Relaxed structures from a DFT study of these cases:
- bis(tert-butylimido)bis(dimethylamido)molybdenum adsorbed on a full inhibitor layer of butylphosphonic acid (bound by BuPO3H2 → PC4H10O3* + ½ H2; 5.4 per nm²) on bare W(110)
- the reaction [C4H10O3P]H* + Mo(NtBu)2(NMe2)2 → [C4H10O3P]Mo(NtBu)2(NMe2)* + HNMe2 (Mo(NtBu)2(NMe2)2 = bis(tert-butylimido)bis(dimethylamido)molybdenum) at a full inhibitor layer of butylphosphonic acid (bound by BuPO3H2 → PC4H10O3* + ½ H2; 5.4 per nm²) on bare W(110)
- the reaction Mo(NtBu)2(NMe2)2 → Mo(NtBu)(NMe2)2* + NtBu* (Mo(NtBu)2(NMe2)2 = bis(tert-butylimido)bis(dimethylamido)molybdenum) at a full inhibitor layer of butylphosphonic acid (bound by BuPO3H2 → PC4H10O3* + ½ H2; 5.4 per nm²) on bare W(110)
- the reaction Mo(NtBu)2(NMe2)2 → Mo(NtBu)2(NMe2)* + NMe2* (Mo(NtBu)2(NMe2)2 = bis(tert-butylimido)bis(dimethylamido)molybdenum) at a full inhibitor layer of butylphosphonic acid (bound by BuPO3H2 → PC4H10O3* + ½ H2; 5.4 per nm²) on bare W(110)
- bis(tert-butylimido)bis(dimethylamido)molybdenum adsorbed on a full inhibitor layer of butylphosphonic acid (bound by BuPO3H2 → PC4H10O3* + ½ H2; 5.4 per nm²), less one molecule per cell, on bare W(110)
- the reaction [C4H10O3P]H* + Mo(NtBu)2(NMe2)2 → [C4H10O3P]Mo(NtBu)2(NMe2)* + HNMe2 (Mo(NtBu)2(NMe2)2 = bis(tert-butylimido)bis(dimethylamido)molybdenum) at a full inhibitor layer of butylphosphonic acid (bound by BuPO3H2 → PC4H10O3* + ½ H2; 5.4 per nm²), less one molecule per cell, on bare W(110)
- the reaction Mo(NtBu)2(NMe2)2 → Mo(NtBu)2(NMe2)* + NMe2* (Mo(NtBu)2(NMe2)2 = bis(tert-butylimido)bis(dimethylamido)molybdenum) at a full inhibitor layer of butylphosphonic acid (bound by BuPO3H2 → PC4H10O3* + ½ H2; 5.4 per nm²), less one molecule per cell, on bare W(110)
- the reaction Mo(NtBu)2(NMe2)2 → Mo(NtBu)(NMe2)2* + NtBu* (Mo(NtBu)2(NMe2)2 = bis(tert-butylimido)bis(dimethylamido)molybdenum) at a full inhibitor layer of butylphosphonic acid (bound by BuPO3H2 → PC4H10O3* + ½ H2; 5.4 per nm²), less one molecule per cell, on bare W(110)

They can include metastable forms and reference structures, such as a clean host or a free molecule. Learned potentials proposed many of the starting structures, and made any amorphous part.

A slab (C40H100MoN4O21P7W84), relaxed in r2SCAN+rVV10 with the first 42 atoms held:
257
Lattice="12.9382 0 0 -5.9863 11.47 0 0 0 35" pbc="T T F"
W 3.862 0.273 6
W 11.586 0.819 6
W 6.373 1.365 6
W 1.159 1.912 6
W 8.883 2.458 6
W 3.669 3.004 6
W -1.545 3.55 6
W 6.179 4.096 6
W 0.965 4.643 6
W 8.69 5.189 6
W 3.476 5.735 6
W -1.738 6.281 6
W 5.986 6.827 6
W 0.772 7.374 6
W 8.497 7.92 6
W 3.283 8.466 6
W -1.931 9.012 6
W 5.793 9.558 6
W 0.579 10.104 6
W -4.635 10.651 6
W 3.09 11.197 6
W 0 0 8.235
W 7.724 0.546 8.235
W 2.51 1.092 8.235
W 10.235 1.639 8.235
W 5.021 2.185 8.235
W -0.193 2.731 8.235
W 7.531 3.277 8.235
W 2.317 3.823 8.235
W 10.042 4.37 8.235
W 4.828 4.916 8.235
W -0.386 5.462 8.235
W 7.338 6.008 8.235
W 2.124 6.554 8.235
W -3.09 7.101 8.235
W 4.635 7.647 8.235
W -0.579 8.193 8.235
W 7.145 8.739 8.235
W 1.931 9.285 8.235
W -3.283 9.832 8.235
W 4.441 10.378 8.235
W -0.772 10.924 8.235
W -1.54 3.548 10.436
W 3.861 0.283 10.468
W 11.587 0.826 10.47
W 6.373 1.366 10.476
W 1.154 1.909 10.476
W 8.894 2.46 10.46
W 3.665 3.014 10.482
W 6.182 4.101 10.478
W 0.971 4.641 10.478
W 8.692 5.19 10.473
W 3.481 5.738 10.484
W -1.728 6.284 10.455
W 5.981 6.821 10.485
W 0.786 7.393 10.466
W 8.489 7.907 10.458
W 3.286 8.46 10.477
W -1.935 9.016 10.453
W 5.786 9.553 10.488
W 0.572 10.103 10.462
W -4.647 10.652 10.464
W 3.079 11.183 10.459
W 7.728 0.553 12.635
W 10.239 1.636 12.571
W 7.568 3.272 12.648
W 10.064 4.369 12.64
W -0.397 5.454 12.555
W -3.053 7.114 12.645
W -3.311 9.81 12.591
W -0.791 10.925 12.64
W 0.004 0.028 12.682
W 2.538 1.062 12.662
W 5.045 2.196 12.677
W -0.214 2.731 12.702
W 2.331 3.831 12.653
W 4.844 4.916 12.736
W 7.377 5.999 12.691
W 2.065 6.568 12.679
W 4.607 7.62 12.693
W -0.587 8.186 12.675
W 7.124 8.724 12.68
W 1.935 9.326 12.678
W 4.442 10.378 12.658
O 5.202 2.221 14.817
O 4.984 5.038 14.842
O 7.624 5.988 14.841
O -3.004 7.1 14.839
O -0.478 8.173 14.807
O 7.031 8.84 14.816
O 1.84 9.3 14.784
O -0.969 10.93 14.843
O 6.893 11.413 14.807
O 2.766 0.843 14.889
O -0.169 2.698 14.854
O 7.607 3.173 14.867
O 9.763 4.562 14.948
O 1.632 6.781 14.946
O 4.532 7.524 14.896
O -3.257 9.821 14.906
H 2.76 2.612 15.047
O 2.296 3.491 15.024
H 9.065 3.849 15.048
O 4.762 10.096 15.027
H -2.91 8.912 15.096
H 4.42 9.16 15.129
H 6.592 0.026 15.175
O 7.289 0.732 15.178
P 9.051 5.977 15.339
P 0.965 8.164 15.301
P 6.359 10.102 15.324
P -2.396 11.116 15.334
P 6.598 2.172 15.397
H 0.88 5.642 15.475
P 0.836 3.413 15.692
P 4.693 6.239 15.721
O 0.464 4.875 16.03
H 2.617 6.268 15.982
O 3.387 6.01 16.574
H 6.626 7.166 16.674
H 1.238 1.535 17.023
H -1.798 5.073 16.974
C 5.907 6.433 17.044
H 6.449 5.489 17.108
C 9.144 5.9 17.134
C 0.958 8.344 17.102
H 2.359 9.97 17.075
C 6.521 10.114 17.107
C -2.361 11.091 17.138
H 11.83 0.69 17.248
C 6.39 2.419 17.162
C 1.071 2.591 17.258
H 6.079 3.466 17.253
H 0.074 8.944 17.342
H 7.601 10.201 17.271
H 4.603 0.016 17.432
H 8.526 5.045 17.435
H 3.079 8.414 17.425
H -1.877 8.995 17.4
H 2.878 0.333 17.496
H 5.517 1.832 17.463
H 3.149 3.101 17.543
H 6.225 9.138 17.497
H -1.845 6.678 17.647
H 8.677 6.79 17.563
H 0.81 7.358 17.556
C 2.21 9.044 17.637
H -3.573 9.353 17.59
H 8.467 2.64 17.745
C -2.365 5.714 17.651
H 0.115 2.648 17.789
C -2.571 9.735 17.811
C 5.796 11.238 17.839
H 4.733 10.992 17.934
H 7.805 1.044 18.031
C 7.565 2.113 18.081
C 2.2 3.212 18.08
H 2.038 4.292 18.154
H 4.749 7.739 18.326
C 5.346 6.824 18.409
H 4.65 6.055 18.759
H -0.273 4.481 18.943
H 10.147 4.1 18.985
C -2.347 5.101 19.048
H 0.508 0.305 19.08
H 7.148 7.791 19.089
C 2.152 9.352 19.132
C 12.401 0 19.213
C -2.381 9.864 19.318
H 1.353 10.083 19.321
H 2.61 1.57 19.42
H 3.088 9.848 19.418
H 11.526 1.966 19.461
C 7.228 2.504 19.517
C 2.33 2.629 19.481
C 6.43 7.047 19.458
H -1.379 10.266 19.51
H 7.073 3.59 19.565
C -0.943 5.002 19.63
H 7.003 6.121 19.6
H 9.946 5.675 19.722
H -1.83 7.816 19.746
H -3.085 10.614 19.7
H 6.264 2.054 19.784
H 4.331 3.393 19.804
H -0.516 5.993 19.799
H 2.656 7.339 19.768
H 6.449 10.519 19.761
H 0.937 7.711 19.879
H -3.557 8.138 19.901
C 11.655 1.039 20.029
H 1.354 2.658 19.98
C 1.938 8.127 20.013
C -2.561 8.558 20.072
H 10.66 0.679 20.293
H 9.239 2.562 20.328
C 3.358 3.391 20.305
H 3.051 4.434 20.42
H 8.434 1.001 20.492
C 8.28 2.083 20.528
H -0.935 4.47 20.585
H 5.305 8.453 20.662
C 5.852 7.514 20.787
H 12.181 1.289 20.952
H 2.053 8.37 21.072
H -2.438 8.698 21.148
H 5.15 6.778 21.188
H 3.494 2.965 21.303
H 6.163 0.38 21.374
H 7.981 2.341 21.545
H 6.631 7.675 21.536
H -0.021 10.096 21.551
H 2.108 0.805 21.676
H 5.842 4.391 21.823
H -1.398 11.183 21.831
C -0.32 11.068 21.952
H -5.269 11.315 22.216
C 1.678 0.266 22.523
H 0.959 2.912 22.489
H 3.592 5.23 22.555
H -3.639 10.915 22.786
C 6.049 4.25 22.896
H 6.793 3.465 23.006
H 8.072 0.377 23.051
H -0.432 1.994 23.101
H 1.924 10.089 23.21
C 0.565 2.366 23.348
H 6.478 5.19 23.271
C 0.058 11.176 23.431
N 4.846 3.906 23.621
C 3.863 4.969 23.588
C 1.577 11.051 23.596
C 1.501 1.208 23.719
N 5.634 0.994 23.939
H -0.339 9.088 23.875
N 2.77 1.76 24.103
H 2.953 4.672 24.11
H 4.253 5.878 24.069
H -1.729 10.168 24.121
H 0.476 3.06 24.186
C -0.647 10.075 24.23
Mo 4.437 2.172 24.463
H 1.853 11.122 24.65
H 12.893 0.006 24.656
C 0.927 0.433 24.912
H -4.383 11.095 25.195
H -0.401 10.159 25.29
H 0.803 1.094 25.771
N 4.57 2.273 26.424
H 6.551 1.603 26.527
H 2.591 2.915 26.681
C 5.748 1.922 27.187
C 3.47 2.67 27.276
H 6.105 2.777 27.779
H 5.529 1.106 27.892
H 3.734 3.551 27.878
H 3.2 1.864 27.975

A slab (C40H100MoN4O21P7W84), relaxed in r2SCAN+rVV10 with the first 42 atoms held:
257
Lattice="12.9382 0 0 -5.9863 11.47 0 0 0 35" pbc="T T F"
W 3.862 0.273 6
W 11.586 0.819 6
W 6.373 1.365 6
W 1.159 1.912 6
W 8.883 2.458 6
W 3.669 3.004 6
W -1.545 3.55 6
W 6.179 4.096 6
W 0.965 4.643 6
W 8.69 5.189 6
W 3.476 5.735 6
W -1.738 6.281 6
W 5.986 6.827 6
W 0.772 7.374 6
W 8.497 7.92 6
W 3.283 8.466 6
W -1.931 9.012 6
W 5.793 9.558 6
W 0.579 10.104 6
W -4.635 10.651 6
W 3.09 11.197 6
W 0 0 8.235
W 7.724 0.546 8.235
W 2.51 1.092 8.235
W 10.235 1.639 8.235
W 5.021 2.185 8.235
W -0.193 2.731 8.235
W 7.531 3.277 8.235
W 2.317 3.823 8.235
W 10.042 4.37 8.235
W 4.828 4.916 8.235
W -0.386 5.462 8.235
W 7.338 6.008 8.235
W 2.124 6.554 8.235
W -3.09 7.101 8.235
W 4.635 7.647 8.235
W -0.579 8.193 8.235
W 7.145 8.739 8.235
W 1.931 9.285 8.235
W -3.283 9.832 8.235
W 4.441 10.378 8.235
W -0.772 10.924 8.235
W -1.54 3.549 10.437
W 3.863 0.283 10.471
W 11.586 0.827 10.469
W 6.371 1.367 10.479
W 1.153 1.908 10.472
W 8.893 2.458 10.46
W 3.664 3.013 10.485
W 6.182 4.099 10.478
W 0.971 4.639 10.479
W 8.692 5.19 10.473
W 3.482 5.737 10.48
W -1.727 6.285 10.455
W 5.981 6.82 10.483
W 0.786 7.394 10.465
W 8.489 7.908 10.46
W 3.285 8.46 10.477
W -1.934 9.017 10.453
W 5.787 9.552 10.487
W 0.573 10.105 10.467
W -4.647 10.652 10.462
W 3.08 11.182 10.457
W 7.727 0.549 12.641
W 10.239 1.638 12.568
W 7.569 3.275 12.644
W 10.064 4.372 12.64
W -0.4 5.454 12.553
W -3.053 7.115 12.643
W -3.311 9.812 12.589
W -0.792 10.924 12.65
W 0.004 0.028 12.676
W 2.538 1.068 12.664
W 5.046 2.195 12.688
W -0.214 2.734 12.703
W 2.327 3.825 12.651
W 4.842 4.911 12.732
W 7.376 5.999 12.689
W 2.063 6.563 12.672
W 4.606 7.62 12.687
W -0.583 8.191 12.678
W 7.122 8.724 12.681
W 1.94 9.324 12.686
W 4.443 10.377 12.656
O 5.232 2.196 14.841
O -0.213 2.701 14.845
O 4.997 5.043 14.832
O 7.617 5.992 14.832
O -3.012 7.113 14.833
O -0.462 8.173 14.816
O 7.031 8.85 14.842
O 1.869 9.264 14.813
O 6.891 11.423 14.792
O 2.751 0.844 14.877
O 7.623 3.166 14.853
O 1.622 6.733 14.894
O 4.511 7.529 14.877
O -3.273 9.819 14.878
O -0.984 10.934 14.873
O 9.76 4.578 14.979
O 4.76 10.097 15.003
O 7.356 0.709 15.082
H 2.652 2.539 15.108
O 2.24 3.448 15.142
H 9.057 3.865 15.056
H -2.94 8.907 15.083
H 4.419 9.161 15.107
H 0.712 11.445 15.15
P 9.04 5.993 15.34
P 0.985 8.12 15.296
P 6.355 10.118 15.324
P -2.419 11.111 15.331
P 6.642 2.134 15.375
H 0.826 5.613 15.46
P 0.755 3.409 15.735
P 4.679 6.244 15.7
H 2.6 6.199 15.915
O 0.398 4.884 16.041
O 3.366 5.983 16.532
H 6.635 7.127 16.635
C 5.863 6.469 17.032
H 11.461 0.687 17.056
H 1.084 1.562 17.141
C 9.091 5.999 17.136
C 1.026 8.161 17.102
C 6.445 10.232 17.115
C -2.493 11.068 17.13
C 6.545 2.294 17.159
H 6.331 5.495 17.192
C 0.773 2.595 17.328
H 8.587 2.967 17.335
H 5.98 3.221 17.318
H -1.75 6.469 17.333
H 0.189 10.136 17.335
H 1.936 10.1 17.299
H -5.461 10.527 17.333
H 2.615 0.18 17.411
H 3.424 3.64 17.409
H -2.097 4.762 17.364
H 1.914 7.606 17.414
H -1.733 9.059 17.39
H 4.363 0.146 17.506
H 5.913 1.484 17.532
H 8.384 5.243 17.491
H 8.708 6.966 17.475
H 0.158 7.603 17.471
H -3.48 9.183 17.465
H -0.287 2.544 17.599
H 6.296 9.248 17.561
H 4.444 10.862 17.611
C -2.462 5.732 17.717
C 1.058 9.572 17.688
C 5.463 11.259 17.683
C -2.551 9.681 17.768
H 8.327 1.333 17.902
C 7.885 2.335 17.891
H 4.802 7.969 18.185
H 3.391 2.122 18.298
C 3.088 3.174 18.339
C 5.282 6.994 18.341
C 1.57 3.273 18.443
H 1.293 4.331 18.48
H 4.485 6.331 18.678
H 10.766 2.078 19.04
C 11.766 0.16 19.126
H -0.148 0.546 19.183
C -2.486 5.752 19.241
H 7.101 7.838 19.15
C 1.086 9.56 19.217
C 7.745 2.872 19.315
H 7.276 3.863 19.269
C -2.489 9.768 19.293
H 1.251 2.839 19.4
H 4.83 3.929 19.418
C 6.337 7.104 19.436
C 3.746 3.852 19.534
H -0.818 4.41 19.536
H -0.364 6.113 19.539
H 6.866 6.146 19.519
H 2.634 8.053 19.51
H 3.238 9.708 19.456
H 9.695 5.044 19.595
H -2.819 6.737 19.587
H 0.275 8.924 19.587
H -1.586 10.321 19.578
H 0.873 10.569 19.586
H -3.838 11.455 19.578
H 9.782 0.788 19.724
C 10.797 1.191 19.681
H 8.739 3.026 19.743
H 3.353 4.864 19.659
H -2.367 8.761 19.701
H -4.623 9.879 19.682
H 5.766 10.727 19.749
C 2.409 9.082 19.802
H 5.944 1.764 19.851
C -1.138 5.405 19.853
C -3.707 10.426 19.927
C 6.942 1.972 20.244
H 7.45 1.016 20.391
H 3.547 3.307 20.459
H 11.07 1.514 20.688
H 5.211 8.43 20.73
C 5.737 7.474 20.784
H -1.174 5.409 20.945
H 2.396 9.116 20.894
H -3.619 10.468 21.016
H 5.014 6.72 21.106
H 3.998 0.894 21.194
H 6.816 2.433 21.226
H 1.794 1.826 21.556
H 6.503 7.559 21.557
H -1.162 9.063 21.663
H -3.599 8.207 21.762
H 6.773 10.051 21.99
H -0.587 7.446 22.103
H -2.992 6.599 22.2
H 12.255 0.242 22.321
C 4.196 0.935 22.276
H 5.067 10.406 22.333
H 4.853 0.105 22.538
H 4.732 1.875 22.469
C -0.928 8.405 22.5
C 2.045 1.921 22.625
C -3.301 7.57 22.596
C 6.098 10.667 22.586
H 2.491 2.917 22.766
N 2.961 0.875 23.028
H -0.115 8.854 23.074
H 1.125 1.873 23.203
H 8.77 7.421 23.242
C -2.163 8.218 23.392
H 6.848 8.352 23.865
N -2.56 9.516 23.867
C 6.367 10.449 24.079
H 5.143 8.665 24.235
H -1.482 6.353 24.268
N -5.215 10.848 24.346
Mo -3.462 10.947 24.347
C 6.169 8.977 24.445
C -1.81 7.342 24.599
H 11.561 0.912 24.664
H 4.387 11.066 24.724
C 5.43 11.329 24.915
H -2.68 7.225 25.247
H -1.007 7.8 25.178
H 6.374 8.819 25.505
H -1.006 10.534 25.996
H 5.633 11.196 25.979
N -2.897 11.417 26.17
H 1.271 0.839 26.704
C -1.579 11.136 26.699
H 4.965 0.594 26.894
C 2.27 0.686 27.108
H 2.708 1.67 27.329
H -1.649 10.589 27.651
H 2.183 0.144 28.061

A slab (C28H70O21P7W84), relaxed in r2SCAN+rVV10 with the first 42 atoms held:
210
Lattice="12.9382 0 0 -5.9863 11.47 0 0 0 30" pbc="T T F"
W 3.862 0.273 6
W 11.586 0.819 6
W 6.373 1.365 6
W 1.159 1.912 6
W 8.883 2.458 6
W 3.669 3.004 6
W -1.545 3.55 6
W 6.179 4.096 6
W 0.965 4.643 6
W 8.69 5.189 6
W 3.476 5.735 6
W -1.738 6.281 6
W 5.986 6.827 6
W 0.772 7.374 6
W 8.497 7.92 6
W 3.283 8.466 6
W -1.931 9.012 6
W 5.793 9.558 6
W 0.579 10.104 6
W -4.635 10.651 6
W 3.09 11.197 6
W 0 0 8.235
W 7.724 0.546 8.235
W 2.51 1.092 8.235
W 10.235 1.639 8.235
W 5.021 2.185 8.235
W -0.193 2.731 8.235
W 7.531 3.277 8.235
W 2.317 3.823 8.235
W 10.042 4.37 8.235
W 4.828 4.916 8.235
W -0.386 5.462 8.235
W 7.338 6.008 8.235
W 2.124 6.554 8.235
W -3.09 7.101 8.235
W 4.635 7.647 8.235
W -0.579 8.193 8.235
W 7.145 8.739 8.235
W 1.931 9.285 8.235
W -3.283 9.832 8.235
W 4.441 10.378 8.235
W -0.772 10.924 8.235
W -1.54 3.549 10.436
W 3.863 0.283 10.471
W 11.586 0.827 10.469
W 6.371 1.367 10.48
W 1.154 1.908 10.472
W 8.893 2.458 10.46
W 3.664 3.013 10.485
W 6.182 4.099 10.479
W 0.972 4.639 10.479
W 8.692 5.19 10.473
W 3.482 5.737 10.48
W -1.727 6.285 10.455
W 5.981 6.82 10.483
W 0.786 7.394 10.465
W 8.489 7.908 10.459
W 3.285 8.46 10.477
W -1.934 9.017 10.454
W 5.787 9.552 10.487
W 0.573 10.105 10.466
W -4.646 10.653 10.462
W 3.08 11.182 10.457
W 7.727 0.549 12.641
W 10.238 1.637 12.567
W 7.57 3.274 12.645
W 10.064 4.371 12.639
W -0.4 5.454 12.552
W -3.053 7.115 12.643
W -3.311 9.812 12.589
W 0.004 0.031 12.674
W 2.539 1.069 12.665
W 5.046 2.195 12.689
W -0.215 2.734 12.702
W 2.328 3.827 12.651
W 4.842 4.911 12.734
W 7.377 6 12.689
W 2.064 6.561 12.674
W 4.605 7.618 12.687
W -0.584 8.191 12.678
W 7.124 8.724 12.681
W 1.941 9.323 12.683
W 4.443 10.377 12.656
W -0.793 10.924 12.65
O 5.234 2.196 14.842
O -0.217 2.706 14.843
O 4.997 5.043 14.835
O 7.617 5.99 14.832
O -3.011 7.111 14.834
O -0.459 8.174 14.816
O 7.033 8.852 14.84
O 1.871 9.264 14.807
O 6.89 11.425 14.79
O 2.751 0.841 14.88
O 7.625 3.165 14.856
O 1.623 6.733 14.893
O 4.514 7.528 14.88
O -3.273 9.817 14.882
O -0.984 10.933 14.873
O 9.762 4.577 14.979
O 4.762 10.097 15.005
O 7.355 0.708 15.083
H 2.645 2.539 15.114
H 9.06 3.863 15.057
H -2.939 8.905 15.084
H 4.423 9.159 15.108
H 0.709 11.446 15.149
O 2.236 3.448 15.15
P 9.041 5.99 15.339
P 0.989 8.121 15.294
P 6.357 10.119 15.323
P -2.419 11.109 15.333
P 6.644 2.134 15.378
H 0.823 5.614 15.461
P 0.748 3.412 15.737
P 4.679 6.243 15.704
H 2.6 6.198 15.918
O 0.393 4.887 16.042
O 3.365 5.984 16.535
H 6.639 7.113 16.638
C 5.859 6.466 17.039
H 11.468 0.684 17.076
H 1.064 1.562 17.139
C 9.084 5.997 17.134
C 1.036 8.175 17.099
C 6.455 10.229 17.112
C -2.486 11.067 17.132
C 6.542 2.293 17.162
H 6.319 5.489 17.211
H 1.963 10.11 17.25
C 0.752 2.595 17.328
H 5.976 3.219 17.318
H -1.764 6.493 17.336
H 0.218 10.16 17.318
H -5.449 10.521 17.326
H 2.608 0.157 17.418
H 8.583 2.964 17.356
H 3.392 3.687 17.438
H -2.091 4.782 17.396
H 1.92 7.615 17.414
H -1.677 9.078 17.381
H 4.357 0.171 17.501
H 5.907 1.482 17.53
H 8.384 5.235 17.488
H 8.688 6.961 17.468
H 0.164 7.633 17.479
H -3.423 9.162 17.495
H -0.31 2.543 17.59
H 6.307 9.242 17.553
H 4.46 10.853 17.631
C -2.47 5.754 17.728
C 1.089 9.595 17.664
C 5.478 11.251 17.697
C -2.499 9.682 17.776
H 8.317 1.33 17.922
C 7.876 2.333 17.906
H 4.784 7.976 18.159
H 3.367 2.132 18.259
C 3.059 3.179 18.347
C 5.281 7.015 18.34
C 1.541 3.263 18.454
H 1.253 4.317 18.51
H 4.499 6.349 18.705
C 11.797 0.139 19.139
H 10.793 2.058 19.119
H 7.125 7.87 19.07
H -0.121 0.537 19.182
C 1.148 9.611 19.191
C 7.722 2.873 19.328
H 7.254 3.864 19.273
C -2.508 5.807 19.251
C -2.404 9.775 19.299
H 1.226 2.809 19.403
C 6.348 7.178 19.417
H 3.304 9.734 19.37
H 4.801 3.875 19.461
H -0.402 6.257 19.516
H 2.68 8.091 19.488
H 0.955 10.629 19.541
C 3.716 3.807 19.569
H -0.794 4.546 19.642
H 9.706 5.07 19.617
H 6.856 6.217 19.563
H -2.895 6.782 19.567
H 0.337 8.993 19.591
H -1.512 10.351 19.564
H -3.76 11.446 19.642
C 10.826 1.15 19.729
H 3.335 4.819 19.729
H -2.25 8.773 19.71
H -4.541 9.865 19.685
H 5.82 10.699 19.75
H 9.812 0.744 19.763
H 5.929 1.739 19.835
H 8.712 3.028 19.765
C 2.477 9.13 19.756
C -1.15 5.549 19.885
C -3.628 10.406 19.951
C 6.91 1.976 20.253
H 7.433 1.033 20.431
H 3.506 3.23 20.473
H 5.284 8.629 20.626
H 11.104 1.44 20.745
C 5.781 7.663 20.742
H 2.496 9.197 20.846
H -1.187 5.635 20.972
H -3.543 10.4 21.039
H 5.038 6.961 21.128
H 6.745 2.452 21.221
H 6.561 7.776 21.498
